Relaxed crystal structures

Fe4C (I4/mmm), relaxed in r2SCAN:
{"group": "I4/mmm", "cell": {"a": 3.96, "c": 6.835}, "sites": [["Fe", "4c", 0, 0.5, 0], ["Fe", "4e", 0, 0, 0.2769], ["C", "2a", 0, 0, 0]]}

Fe3C (R-3c), relaxed in r2SCAN:
{"group": "R-3c", "cell": {"a": 4.642, "c": 13.08}, "sites": [["Fe", "18e", 0.3151, 0, 0.25], ["C", "6b", 0, 0, 0]]}

Fe4C (Cmmm), relaxed in r2SCAN:
{"group": "Cmmm", "cell": {"a": 6.478, "b": 5.746, "c": 2.853}, "sites": [["Fe", "4g", 0.2899, 0, 0], ["Fe", "4j", 0, 0.2358, 0.5], ["C", "2a", 0, 0, 0]]}

Fe6C (P-31m), relaxed in r2SCAN:
{"group": "P-31m", "cell": {"a": 4.485, "c": 4.451}, "sites": [["Fe", "6k", 0.3441, 0, 0.2592], ["C", "1a", 0, 0, 0]]}

Fe9C2 (P321), relaxed in r2SCAN:
{"group": "P321", "cell": {"a": 7.876, "c": 4.428}, "sites": [["Fe", "6g", 0.1218, 0.2281, 0.2453], ["Fe", "6g", 0.4496, 0.2228, 0.269], ["Fe", "6g", 0.113, 0.5689, 0.2554], ["C", "3e", 0.3379, 0, 0], ["C", "1b", 0, 0, 0.5]]}

Fe4C (P6122), relaxed in r2SCAN:
{"group": "P6_122", "cell": {"a": 5.286, "c": 13.165}, "sites": [["Fe", "6b", 0.1619, 0.3238, 0.25], ["Fe", "6b", 0.6585, 0.317, 0.25], ["Fe", "12c", 0.1661, 0.8363, 0.2415], ["C", "6a", 0.5021, 0, 0]]}

Fe9C (P63mc), relaxed in r2SCAN:
{"group": "P6_3mc", "cell": {"a": 7.706, "c": 4.432}, "sites": [["Fe", "6c", 0.4483, 0.5517, 0.264], ["Fe", "6c", 0.7826, 0.2174, 0.2434], ["Fe", "6c", 0.1097, 0.8903, 0.2454], ["C", "2b", "1/3", "2/3", 0.0042]]}

Fe6C (P-3m1), relaxed in r2SCAN:
{"group": "P-3m1", "cell": {"a": 7.795, "c": 4.41}, "sites": [["Fe", "6i", 0.4485, 0.5515, 0.242], ["Fe", "6i", 0.7817, 0.2183, 0.2771], ["Fe", "6i", 0.1151, 0.8849, 0.239], ["C", "2d", "1/3", "2/3", -0.02], ["C", "1b", 0, 0, 0.5]]}

Fe4C (P312), relaxed in r2SCAN:
{"group": "P312", "cell": {"a": 4.576, "c": 8.78}, "sites": [["Fe", "6l", 0.3165, 0.0016, 0.1256], ["Fe", "6l", 0.6602, -0.016, 0.3794], ["C", "1c", "1/3", "2/3", 0], ["C", "2i", "2/3", "1/3", 0.2534]]}

Fe18C5 (P312), relaxed in r2SCAN:
{"group": "P312", "cell": {"a": 4.609, "c": 13.116}, "sites": [["Fe", "6l", 0.3169, 0.0009, 0.0831], ["Fe", "6l", 0.6833, -0.0023, 0.2503], ["Fe", "6l", 0.3424, 0.0168, 0.4195], ["C", "1c", "1/3", "2/3", 0], ["C", "2i", "2/3", "1/3", 0.1677], ["C", "2h", "1/3", "2/3", 0.3351]]}
